Relaxed structures from a DFT study of interstitial H near the interface of SiO2 on Si(001) (model 2)

They can include metastable forms and reference structures, such as a clean host or a free molecule. Learned potentials proposed many of the starting structures, and made any amorphous part.

A periodic cell (H7O84Si167, net moment 1 μB), relaxed in r2SCAN:
258
Lattice="12.1738 0 0 0 12.1738 0 0.0833 -0.0539 29.9199" pbc="T T T"
H 12.108 8.181 0.011
Si 9.038 6.97 0.171
Si 7.018 10.781 0.545
Si 4.137 5.312 0.623
O 7.836 7.959 0.651
Si 0.921 0.458 0.826
O 8.591 5.592 0.894
O 3.972 6.868 1.038
H 3.519 1.27 1.097
Si 10.064 3.047 1.085
Si 11.147 7.776 1.055
O 2.036 11.464 1.12
Si 4.906 1.797 1.186
Si 0.03 4.132 1.173
Si 10.898 11.682 1.249
Si 7.321 8.869 1.94
O 3.001 9.139 1.859
Si 6.14 0.096 2.204
Si 8.734 4.626 2.217
Si 1.134 2.381 2.293
Si 4.745 3.802 2.33
Si 12.059 6.096 2.431
Si 3.572 7.694 2.394
Si 10.994 9.68 2.437
Si 2.514 10.6 2.431
Si 9.921 1.188 2.48
Si 6.741 4.3 3.522
Si 5.599 8.038 3.517
Si 7.929 0.691 3.632
Si 9.043 9.21 3.612
Si 4.35 11.53 3.608
Si 2.972 3.043 3.662
Si 1.812 6.702 3.668
Si 10.283 5.486 3.802
Si 0.64 10.245 3.807
Si 11.65 1.846 3.873
Si 6.135 6.149 4.895
Si 3.683 1.197 4.972
Si 7.309 2.505 4.989
Si 2.4 4.869 5.039
Si 9.651 7.37 5.038
Si 4.947 9.751 5.02
Si 8.499 11.017 5.012
Si 1.235 8.449 5.147
Si 0.057 12.129 5.12
Si 10.971 3.685 5.156
Si 4.298 5.496 6.313
Si 1.904 0.58 6.419
Si 5.494 1.847 6.358
Si 9.114 3.054 6.43
Si 7.868 6.718 6.402
Si 11.519 7.9 6.424
Si 3.112 9.108 6.401
Si 6.717 10.382 6.412
Si 10.345 11.557 6.402
Si 0.627 4.287 6.479
Si 4.887 3.673 7.729
Si 6.109 0.029 7.755
Si 9.748 1.209 7.769
Si 1.256 2.413 7.775
Si 8.505 4.89 7.776
Si 12.155 6.101 7.818
Si 3.689 7.285 7.754
Si 7.289 8.542 7.773
Si 10.949 9.736 7.778
Si 2.496 10.93 7.778
Si 7.937 0.597 9.132
Si 11.593 1.789 9.132
Si 3.074 3.041 9.128
Si 6.694 4.262 9.145
Si 1.844 6.717 9.132
Si 5.48 7.917 9.146
Si 9.123 9.12 9.131
Si 0.632 10.332 9.118
Si 4.309 11.565 9.138
Si 10.333 5.467 9.16
Si 3.679 1.198 10.505
Si 7.314 2.408 10.489
Si 10.958 3.612 10.484
Si 2.45 4.875 10.476
Si 6.105 6.104 10.511
Si 9.738 7.314 10.504
Si 1.228 8.534 10.52
Si 4.889 9.746 10.519
Si 8.542 10.943 10.501
Si 12.201 12.129 10.516
Si 0.611 4.263 11.818
Si 1.864 0.549 11.884
Si 5.503 1.79 11.871
Si 9.14 2.984 11.855
Si 4.271 5.481 11.853
Si 7.936 6.71 11.882
Si 11.551 7.932 11.877
Si 3.049 9.165 11.884
Si 6.729 10.343 11.87
Si 10.378 11.488 11.887
Si 1.264 2.432 13.137
Si 9.734 1.13 13.215
Si 4.928 3.648 13.193
Si 8.53 4.832 13.177
Si 12.108 6.072 13.179
Si 3.665 7.322 13.195
Si 7.394 8.57 13.26
Si 6.057 12.118 13.259
Si 10.978 9.698 13.36
Si 2.425 10.917 13.359
Si 11.623 1.781 14.455
Si 3.098 3.011 14.496
Si 1.764 6.73 14.464
Si 5.543 7.906 14.508
Si 7.896 0.5 14.597
Si 6.746 4.247 14.577
Si 10.296 5.464 14.587
Si 4.281 11.485 14.722
Si 9.18 9.099 14.786
Si 0.599 10.303 14.802
Si 2.529 4.926 15.705
Si 10.979 3.568 15.799
Si 7.412 2.396 15.879
Si 6.325 6.169 15.867
Si 12.173 0.117 16.011
Si 3.675 1.246 15.951
Si 9.39 7.081 16.071
Si 1.155 8.348 16.118
Si 4.894 9.558 16.053
Si 8.509 10.963 16.154
O 7.808 6.65 16.547
Si 0.642 4.353 16.984
Si 4.199 6.002 17.018
Si 10.123 0.251 17.229
Si 5.558 1.942 17.2
Si 9.371 2.566 17.195
Si 3.29 8.225 17.232
Si 11.531 7.14 17.252
Si 1.83 0.816 17.355
Si 6.72 9.996 17.513
O 0.052 5.732 17.707
O 5.333 3.342 17.998
H 2.214 11.833 18.209
O 5.898 0.86 18.363
Si 1.498 2.869 18.549
O 9.203 3.326 18.669
Si 4.266 4.355 18.668
O 3.197 8.604 18.841
O 2.925 3.513 19.034
O 11.333 7.561 19.032
O 10.255 9.997 18.977
Si 5.969 11.581 19.048
Si 7.096 8.426 19.312
Si 10.588 11.568 19.329
O 6.189 7.066 19.38
O 8.677 7.972 19.562
Si 10.132 8.591 19.686
O 4.514 11.253 19.698
O 0.582 2.771 19.892
O 12.127 11.651 19.861
O 4.895 4.848 20.079
Si 8.98 3.127 20.26
O 7.038 11.64 20.275
Si 2.987 8.268 20.396
O 7.996 1.873 20.501
H 6.721 9.169 20.539
Si 5.375 6.3 20.574
Si 12.069 7.419 20.649
O 1.439 7.759 20.587
O 9.64 11.972 20.585
O 4.05 7.173 20.942
O 2.338 12.098 20.934
Si 8.167 0.348 21.006
O 10.382 2.771 20.979
O 8.337 4.435 20.983
Si 3.647 11.141 21.05
O 10.922 8.499 21.116
Si 0.753 11.964 21.247
Si 11.956 2.605 21.275
O 3.159 9.612 21.253
O 11.798 6.017 21.355
O 6.362 6.003 21.827
O 0.16 1.155 21.883
Si 7.353 4.78 22.24
O 0.581 10.743 22.274
O 4.569 11.533 22.31
O 0.165 3.708 22.387
H 8.031 0.243 22.46
O 6.569 3.419 22.641
Si 11.989 5.229 22.775
O 5.008 1.56 23.613
O 8.156 5.243 23.57
O 1.044 5.872 23.591
O 10.711 5.392 23.735
O 12.11 8.64 23.685
Si 12.146 10.259 23.683
Si 4.608 0.015 23.781
O 10.666 10.923 23.765
Si 6.071 2.696 24.001
H 0.298 8.166 24.441
O 3.141 12.039 24.442
Si 9.409 4.875 24.529
O 9.572 3.27 24.714
O 5.686 11.481 24.738
O 7.298 2.015 24.824
O 8.176 10.703 24.771
O 5.328 3.799 24.903
O 5.544 6.406 24.883
O 6.287 8.94 24.908
O 0.907 10.76 24.925
O 3.136 5.371 24.954
Si 9.681 11.21 25.013
Si 1.548 5.522 25.087
O 9.594 0.643 25.225
Si 8.804 2.039 25.433
Si 4.651 5.157 25.407
Si 6.714 10.428 25.375
Si 2.364 11.139 25.525
O 0.857 4.122 25.57
Si 5.997 7.646 25.816
O 3.23 9.816 25.881
O 9.23 5.58 25.985
O 1.147 6.795 26.034
O 10.297 10.291 26.192
O 2.866 2.628 26.253
Si 1.348 3.011 26.663
O 7.33 7.286 26.655
O 0.425 1.658 26.802
O 4.791 7.959 26.848
H 3.547 2.482 26.918
O 2.18 11.921 26.928
O 8.76 2.333 27.017
O 4.685 5.167 27.023
O 6.684 10.512 27.008
Si 8.252 6.074 27.194
Si 3.688 9.056 27.248
O 11.984 8.596 27.445
Si 1.035 7.503 27.509
Si 11.106 9.976 27.543
O 7.272 4.841 27.619
Si 0.878 0.345 27.679
O 12.007 11.296 27.824
O 2.387 8.325 27.873
O 5.425 2.923 27.996
Si 5.743 4.522 28.049
O 1.275 3.731 28.089
O 5.515 0.31 28.239
O 4.397 10.08 28.298
Si 5.825 10.878 28.366
O 9.261 0.217 28.474
Si 8.861 1.788 28.521
O 9.09 6.619 28.476
O 0.871 6.293 28.587
O 9.988 9.864 28.729
Si 5.85 1.709 29.001
O 1.226 0.842 29.18
Si 1.314 4.844 29.239
O 7.439 1.884 29.275
O 9.87 2.698 29.392
O 5.479 5.142 29.512
Si 9.371 11.16 29.57
O 2.861 4.867 29.753

A periodic cell (H7O84Si167, net moment 1 μB), relaxed in r2SCAN:
258
Lattice="12.1738 0 0 0 12.1738 0 0.0833 -0.0539 29.9199" pbc="T T T"
H 0.026 8.131 0.075
Si 9.078 6.965 0.188
Si 6.943 10.744 0.538
Si 4.005 5.259 0.566
O 7.865 7.953 0.664
Si 0.897 0.407 0.82
O 8.598 5.602 0.934
O 3.792 6.795 1.037
H 3.475 1.217 1.136
Si 10.036 3.015 1.068
Si 0.004 4.111 1.137
Si 11.181 7.748 1.063
Si 4.859 1.753 1.198
O 1.997 11.421 1.182
Si 10.859 11.649 1.256
Si 7.296 8.847 1.923
O 2.952 9.096 1.92
Si 6.096 0.054 2.208
Si 8.708 4.595 2.215
Si 1.089 2.354 2.267
Si 4.675 3.778 2.299
Si 12.023 6.046 2.442
Si 3.503 7.632 2.4
Si 10.966 9.642 2.44
Si 9.883 1.158 2.479
Si 2.473 10.559 2.475
Si 6.688 4.273 3.49
Si 5.564 7.983 3.498
Si 7.892 0.66 3.626
Si 2.925 3.008 3.645
Si 9.009 9.184 3.62
Si 4.322 11.499 3.627
Si 1.752 6.655 3.702
Si 10.252 5.443 3.816
Si 0.583 10.217 3.839
Si 11.617 1.827 3.859
Si 6.106 6.113 4.883
Si 3.646 1.173 4.966
Si 7.27 2.485 4.967
Si 2.376 4.825 5.043
Si 9.621 7.339 5.031
Si 4.914 9.7 5.004
Si 8.465 10.992 5.008
Si 0.015 12.114 5.12
Si 10.951 3.653 5.162
Si 1.197 8.416 5.16
Si 5.462 1.831 6.341
Si 4.269 5.473 6.306
Si 1.869 0.57 6.41
Si 9.078 3.033 6.412
Si 7.832 6.695 6.398
Si 11.472 7.88 6.436
Si 3.076 9.087 6.402
Si 6.682 10.354 6.402
Si 10.309 11.543 6.403
Si 0.6 4.268 6.485
Si 6.073 0.01 7.732
Si 4.868 3.656 7.715
Si 3.665 7.264 7.744
Si 9.713 1.196 7.758
Si 1.236 2.397 7.773
Si 8.488 4.87 7.76
Si 12.135 6.086 7.818
Si 7.263 8.523 7.763
Si 10.919 9.726 7.778
Si 2.461 10.918 7.766
Si 7.902 0.581 9.11
Si 11.567 1.779 9.114
Si 3.056 3.037 9.117
Si 6.673 4.247 9.125
Si 1.819 6.715 9.127
Si 5.447 7.914 9.134
Si 9.09 9.117 9.128
Si 0.607 10.332 9.114
Si 4.275 11.571 9.117
Si 10.303 5.459 9.153
Si 3.661 1.201 10.493
Si 7.281 2.389 10.466
Si 10.94 3.599 10.464
Si 2.438 4.872 10.46
Si 6.095 6.097 10.476
Si 9.722 7.313 10.492
Si 1.217 8.535 10.511
Si 4.859 9.754 10.493
Si 8.515 10.944 10.492
Si 12.184 12.133 10.508
Si 9.111 2.958 11.816
Si 0.595 4.25 11.793
Si 4.268 5.482 11.821
Si 6.686 10.369 11.847
Si 1.855 0.566 11.873
Si 5.479 1.791 11.873
Si 7.902 6.727 11.856
Si 11.538 7.939 11.86
Si 3.035 9.187 11.874
Si 10.359 11.5 11.871
Si 1.254 2.439 13.141
Si 8.503 4.822 13.096
Si 12.126 6.071 13.137
Si 3.691 7.333 13.148
Si 9.716 1.132 13.213
Si 4.906 3.659 13.181
Si 7.351 8.599 13.222
Si 10.98 9.722 13.331
Si 6.035 12.128 13.272
Si 2.43 10.947 13.356
Si 1.804 6.737 14.39
Si 11.608 1.785 14.454
Si 3.082 3.041 14.509
Si 6.744 4.262 14.539
Si 10.274 5.421 14.47
Si 5.519 7.963 14.518
Si 7.879 0.514 14.607
Si 9.135 9.163 14.708
Si 0.604 10.347 14.774
Si 4.269 11.507 14.761
Si 2.551 4.983 15.707
Si 10.991 3.593 15.776
Si 6.36 6.203 15.82
Si 7.42 2.44 15.862
Si 9.41 7.11 15.875
Si 12.158 0.14 16.032
Si 3.67 1.29 15.974
Si 1.177 8.351 15.982
Si 4.872 9.574 16.127
Si 8.489 10.976 16.17
O 7.875 6.651 16.435
Si 0.615 4.481 16.975
Si 4.234 6.037 17.041
Si 11.499 7.296 17.126
Si 5.582 1.986 17.205
Si 9.384 2.589 17.192
Si 10.113 0.247 17.268
Si 3.233 8.231 17.315
Si 1.8 0.915 17.366
O 12.121 5.857 17.603
Si 6.755 9.953 17.566
O 5.353 3.343 18.072
H 2.188 11.954 18.242
O 6.028 0.84 18.253
O 11.364 8.13 18.501
Si 1.476 3.004 18.55
O 9.224 3.38 18.639
Si 4.302 4.401 18.707
O 3.061 8.544 18.919
O 2.929 3.594 19.019
Si 6.043 11.612 19.048
O 9.92 10.145 19.274
O 8.872 7.814 19.392
Si 7.322 8.369 19.357
Si 10.512 11.641 19.436
O 6.293 7.105 19.504
Si 10.278 8.611 19.578
O 4.567 11.393 19.681
O 12.092 11.69 19.838
O 0.539 2.952 19.864
O 4.905 4.931 20.105
Si 8.977 3.225 20.242
O 7.12 11.71 20.256
O 7.956 1.995 20.461
Si 2.995 8.335 20.534
H 7.127 9.19 20.573
O 9.695 0.094 20.685
Si 5.429 6.349 20.676
O 2.338 0.01 20.817
O 8.305 4.524 20.935
O 1.494 7.911 20.942
Si 8.16 0.496 21.033
O 10.372 2.915 20.988
O 4.129 7.266 21.013
O 11.004 8.522 21
Si 3.68 11.287 21.029
Si 0.762 12.079 21.185
Si 11.95 2.752 21.274
O 3.305 9.737 21.257
O 0.178 1.278 21.792
Si 0.094 7.844 21.763
O 6.376 5.97 21.94
O 11.884 6.291 21.895
Si 7.426 4.768 22.293
O 0.622 10.918 22.265
O 4.536 11.783 22.292
O 0.205 3.795 22.406
H 7.95 0.393 22.475
O 6.692 3.368 22.692
Si 12.154 5.241 23.089
O 0.171 8.589 23.201
O 8.357 5.181 23.555
Si 0.069 10.165 23.574
Si 4.612 0.065 23.844
O 5.035 1.623 23.826
O 10.726 10.671 23.825
O 1.294 5.726 23.865
Si 6.289 2.598 24.07
O 10.911 5.283 24.103
O 3.16 12.018 24.524
Si 9.504 4.754 24.637
O 5.73 11.405 24.642
O 7.493 1.709 24.698
O 9.641 3.14 24.746
O 3.513 4.749 24.705
O 1.014 10.498 24.839
O 8.233 10.683 24.831
O 5.626 6.371 24.857
O 6.378 8.88 24.942
O 5.924 3.756 25.125
Si 9.78 11.052 25.089
Si 2.001 5.128 25.194
O 9.807 0.5 25.289
Si 8.937 1.857 25.429
Si 4.932 5.004 25.377
Si 6.745 10.394 25.367
O 1.216 3.714 25.491
Si 2.412 10.972 25.512
Si 6.055 7.585 25.839
O 3.409 9.733 25.794
H 0.202 7.299 26.033
O 9.207 5.402 26.091
O 10.332 10.127 26.281
O 2.07 6.101 26.447
O 7.371 7.184 26.693
O 0.464 1.447 26.794
Si 1.423 2.771 26.786
O 2.934 2.202 26.872
O 4.87 7.887 26.883
O 8.73 2.203 26.998
O 4.811 5.125 26.988
O 6.65 10.522 26.999
O 2.088 11.592 26.965
Si 3.687 8.937 27.198
H 3.675 2.686 27.252
Si 8.283 5.993 27.275
Si 1.023 7.307 27.267
Si 0.865 0.159 27.71
O 2.336 8.269 27.707
Si 11.103 9.851 27.682
O 7.333 4.788 27.829
O 12.034 8.589 27.812
O 11.865 11.273 27.97
O 5.404 2.914 28.069
O 1.01 3.637 28.077
Si 5.771 4.504 28.107
O 5.443 0.263 28.266
O 4.363 9.984 28.284
Si 5.75 10.827 28.336
O 9.201 0.153 28.514
Si 8.815 1.722 28.521
O 9.147 6.597 28.513
O 0.737 6.258 28.574
O 9.877 9.788 28.804
Si 5.807 1.655 29.015
Si 1.213 4.823 29.132
O 1.267 0.73 29.187
O 7.396 1.822 29.288
O 9.817 2.647 29.392
O 5.405 5.152 29.539
O 2.784 4.763 29.642
Si 9.305 11.1 29.595

A periodic cell (H7O84Si167, charge -1), relaxed in r2SCAN:
258
Lattice="12.1738 0 0 0 12.1738 0 0.0833 -0.0539 29.9199" pbc="T T T"
H 12.146 8.196 0.06
Si 9.075 6.978 0.197
Si 7.036 10.772 0.539
Si 4.129 5.275 0.653
O 7.859 7.959 0.662
Si 0.942 0.43 0.82
O 8.616 5.606 0.93
H 3.539 1.252 1.122
Si 10.073 3.037 1.081
O 3.908 6.827 1.057
Si 11.172 7.78 1.082
Si 4.924 1.782 1.217
Si 0.038 4.129 1.204
O 2.052 11.445 1.155
Si 10.917 11.667 1.258
Si 7.327 8.868 1.937
O 2.995 9.116 1.89
Si 6.155 0.071 2.212
Si 8.744 4.614 2.226
Si 1.138 2.361 2.292
Si 4.743 3.781 2.363
Si 3.558 7.667 2.412
Si 9.929 1.176 2.476
Si 12.057 6.09 2.46
Si 11.001 9.676 2.461
Si 2.522 10.58 2.458
Si 6.746 4.289 3.529
Si 5.601 8.018 3.509
Si 7.938 0.678 3.632
Si 9.042 9.201 3.619
Si 4.363 11.511 3.616
Si 2.964 3.022 3.674
Si 1.805 6.688 3.695
Si 10.282 5.473 3.82
Si 0.642 10.234 3.828
Si 11.654 1.832 3.87
Si 6.136 6.139 4.896
Si 3.682 1.177 4.973
Si 7.313 2.491 4.987
Si 2.398 4.851 5.047
Si 9.645 7.362 5.045
Si 4.945 9.727 5.019
Si 8.498 11.006 5.014
Si 0.053 12.121 5.124
Si 10.978 3.669 5.157
Si 1.23 8.439 5.165
Si 5.493 1.837 6.348
Si 4.297 5.487 6.307
Si 1.899 0.57 6.415
Si 9.117 3.042 6.423
Si 7.863 6.712 6.405
Si 11.51 7.892 6.432
Si 3.109 9.099 6.405
Si 6.712 10.367 6.405
Si 10.341 11.547 6.401
Si 0.625 4.278 6.483
Si 6.098 0.017 7.739
Si 4.887 3.664 7.715
Si 3.684 7.275 7.749
Si 9.741 1.199 7.759
Si 1.255 2.403 7.769
Si 8.507 4.878 7.764
Si 12.15 6.092 7.817
Si 7.285 8.536 7.771
Si 10.942 9.733 7.78
Si 2.485 10.925 7.774
Si 7.924 0.585 9.111
Si 11.588 1.778 9.115
Si 3.073 3.037 9.115
Si 6.696 4.248 9.123
Si 1.838 6.711 9.126
Si 5.471 7.916 9.135
Si 9.115 9.12 9.128
Si 0.625 10.332 9.116
Si 4.294 11.572 9.122
Si 10.327 5.459 9.153
Si 3.671 1.203 10.496
Si 7.29 2.387 10.468
Si 10.946 3.594 10.463
Si 2.445 4.866 10.461
Si 6.107 6.093 10.476
Si 9.734 7.311 10.491
Si 1.224 8.53 10.509
Si 4.871 9.754 10.492
Si 8.531 10.948 10.493
Si 12.196 12.133 10.51
Si 9.122 2.946 11.814
Si 0.601 4.237 11.792
Si 4.283 5.467 11.816
Si 6.699 10.364 11.84
Si 1.858 0.565 11.874
Si 5.488 1.788 11.873
Si 7.922 6.714 11.851
Si 11.546 7.932 11.863
Si 3.044 9.175 11.867
Si 10.368 11.502 11.877
Si 8.5 4.801 13.094
Si 12.122 6.055 13.133
Si 3.694 7.317 13.134
Si 9.72 1.13 13.225
Si 1.24 2.429 13.152
Si 4.899 3.646 13.192
Si 7.364 8.59 13.205
Si 10.978 9.719 13.331
Si 2.427 10.939 13.339
Si 6.043 12.122 13.266
Si 1.811 6.709 14.372
Si 11.6 1.784 14.485
Si 3.067 3.029 14.514
Si 6.747 4.235 14.541
Si 10.27 5.395 14.466
Si 5.536 7.939 14.486
Si 7.883 0.496 14.609
Si 9.128 9.159 14.71
Si 4.264 11.495 14.732
Si 0.603 10.346 14.767
Si 2.514 4.962 15.722
Si 10.967 3.587 15.818
Si 6.355 6.182 15.805
Si 9.402 7.093 15.845
Si 7.401 2.405 15.873
Si 1.183 8.339 15.938
Si 3.641 1.259 15.96
Si 12.142 0.125 16.053
Si 4.884 9.564 16.065
Si 8.482 10.97 16.189
O 7.869 6.637 16.418
Si 0.578 4.505 17.026
Si 4.221 6.019 17.019
Si 11.488 7.322 17.072
Si 5.539 1.948 17.189
Si 9.352 2.56 17.218
Si 3.254 8.23 17.228
Si 10.113 0.216 17.328
Si 1.78 0.917 17.374
O 12.097 5.902 17.634
Si 6.715 9.964 17.56
O 5.287 3.32 18.023
O 5.935 0.818 18.274
O 11.296 8.291 18.348
H 2.138 11.983 18.296
Si 1.438 2.996 18.577
O 9.128 3.361 18.654
Si 4.267 4.383 18.691
O 3.171 8.616 18.814
O 2.886 3.604 19.05
Si 5.933 11.588 19.07
O 8.847 7.75 19.263
Si 7.306 8.336 19.282
O 9.74 10.131 19.341
O 6.267 7.077 19.414
Si 10.214 8.604 19.496
Si 10.43 11.587 19.527
O 4.446 11.356 19.674
O 0.51 2.839 19.887
O 11.974 11.519 20.01
O 4.935 4.882 20.075
Si 8.901 3.198 20.259
O 6.986 11.708 20.297
Si 2.964 8.285 20.393
O 7.836 2.007 20.497
H 7.148 9.122 20.528
Si 5.408 6.337 20.596
O 1.456 7.756 20.576
O 9.562 0.102 20.704
O 4.085 7.216 20.901
O 10.979 8.434 20.88
O 2.216 12.08 20.913
O 10.306 2.835 20.953
O 8.286 4.516 20.983
Si 3.567 11.197 21.035
Si 8.033 0.499 21.058
O 3.202 9.638 21.221
Si 11.876 2.631 21.274
Si 0.648 11.908 21.382
Si 0.133 7.755 21.536
O 11.864 6.19 21.635
O 0.072 1.183 21.847
O 6.342 6.034 21.888
Si 7.362 4.829 22.294
O 4.501 11.638 22.271
O 0.091 3.713 22.393
H 7.823 0.413 22.503
O 0.573 10.822 22.503
O 6.593 3.468 22.731
Si 12.036 5.221 22.899
O 0.419 8.467 22.915
O 8.237 5.288 23.58
O 4.998 1.588 23.657
O 1.172 5.716 23.681
O 10.664 10.796 23.748
Si 4.583 0.033 23.777
Si 12.108 9.853 23.794
O 10.807 5.362 23.933
Si 6.098 2.68 24.06
O 3.147 12.028 24.48
Si 9.441 4.855 24.584
O 9.544 3.243 24.72
O 5.697 11.45 24.655
O 7.312 1.934 24.839
H 11.507 8.905 24.788
O 8.175 10.697 24.772
O 1.024 10.482 24.939
O 5.423 3.764 25.04
O 5.601 6.378 24.957
O 6.307 8.912 24.96
Si 9.714 11.152 24.973
O 3.209 5.28 25.073
O 9.633 0.606 25.181
Si 1.617 5.423 25.184
Si 8.828 1.974 25.421
Si 6.714 10.428 25.354
Si 4.726 5.128 25.501
Si 2.401 11.023 25.504
O 0.942 4.001 25.629
Si 6.036 7.631 25.884
O 3.418 9.805 25.89
O 9.23 5.524 26.052
O 1.203 6.653 26.157
O 10.222 10.354 26.292
O 2.921 2.524 26.518
O 7.371 7.271 26.727
O 0.461 1.573 26.84
Si 1.377 2.93 26.766
O 4.85 7.922 26.944
O 2.193 11.789 26.93
O 8.777 2.272 27.015
O 6.654 10.55 26.995
O 4.76 5.177 27.119
H 3.616 2.622 27.176
Si 8.293 6.06 27.254
Si 3.737 9.037 27.275
Si 1.056 7.48 27.54
O 11.973 8.535 27.506
Si 11.11 9.929 27.547
Si 0.923 0.243 27.682
O 7.338 4.831 27.749
O 2.397 8.344 27.863
O 12.032 11.224 27.894
O 5.46 2.93 28.073
Si 5.803 4.523 28.141
O 1.168 3.705 28.16
O 5.497 0.305 28.289
O 4.42 10.045 28.37
Si 5.823 10.875 28.367
O 9.304 0.189 28.505
Si 8.888 1.753 28.521
O 9.159 6.619 28.515
O 0.929 6.317 28.699
O 10.012 9.81 28.778
Si 5.879 1.69 29.04
O 1.282 0.778 29.182
O 7.472 1.834 29.299
Si 1.323 4.836 29.276
O 9.882 2.686 29.394
O 5.519 5.13 29.608
Si 9.403 11.121 29.577
O 2.891 4.774 29.75
